Relaxed crystal structures

PbSnTeSe (R3m), relaxed in r2SCAN+rVV10:
{"group": "R3m", "cell": {"a": 4.412, "c": 21.593}, "sites": [["Pb", "3a", 0, 0, 0], ["Sn", "3a", 0, 0, 0.4888], ["Te", "3a", 0, 0, 0.24], ["Se", "3a", 0, 0, 0.7453]]}

AgHgTeCl (Pbam), relaxed in r2SCAN+rVV10:
{"group": "Pbam", "cell": {"a": 6.713, "b": 13.497, "c": 4.921}, "sites": [["Ag", "4g", 0.243, 0.0118, 0], ["Hg", "4h", 0.0044, 0.7499, 0.5], ["Te", "4h", 0.2453, 0.0944, 0.5], ["Cl", "4g", 0.2446, 0.3276, 0]]}

LaCuTeS (P21/c), relaxed in r2SCAN+rVV10:
{"group": "P2_1/c", "cell": {"a": 6.476, "b": 7.763, "c": 7.457, "beta": 94.78}, "sites": [["La", "4e", 0.1434, 0.0301, 0.2775], ["Cu", "4e", 0.4309, 0.655, 0.4564], ["Te", "4e", 0.3785, 0.1069, 0.7215], ["S", "4e", 0.0957, 0.7274, 0.5005]]}

BaCuTeF (P4/nmm), relaxed in r2SCAN+rVV10:
{"group": "P4/nmm", "origin": 2, "cell": {"a": 4.405, "c": 9.288}, "sites": [["Ba", "2c", 0.25, 0.25, 0.3426], ["Cu", "2a", 0.75, 0.25, 0], ["Te", "2c", 0.25, 0.25, 0.8387], ["F", "2b", 0.75, 0.25, 0.5]]}

LiInTeS (I212121), relaxed in r2SCAN+rVV10:
{"group": "I2_12_12_1", "cell": {"a": 5.93, "b": 6.214, "c": 11.759}, "sites": [["Li", "4c", 0, 0.25, 0.0908], ["In", "4c", 0, 0.25, 0.6196], ["Te", "4a", 0.785, 0, 0.25], ["S", "4b", 0.25, 0.9847, 0]]}

LaCuOTe (P4/nmm), relaxed in r2SCAN+rVV10:
{"group": "P4/nmm", "origin": 2, "cell": {"a": 4.164, "c": 9.277}, "sites": [["La", "2c", 0.25, 0.25, 0.3724], ["Cu", "2a", 0.75, 0.25, 0], ["O", "2b", 0.75, 0.25, 0.5], ["Te", "2c", 0.25, 0.25, 0.8257]]}

AgInTeSe (Cc), relaxed in r2SCAN+rVV10:
{"group": "Cc", "cell": {"a": 8.891, "b": 8.9, "c": 7.526, "beta": 125.24}, "sites": [["Ag", "4a", 0, 0.1393, 0], ["In", "4a", 0.0198, 0.3831, 0.4986], ["Te", "4a", 0.1352, 0.1216, 0.7484], ["Se", "4a", 0.1362, 0.3794, 0.2496]]}
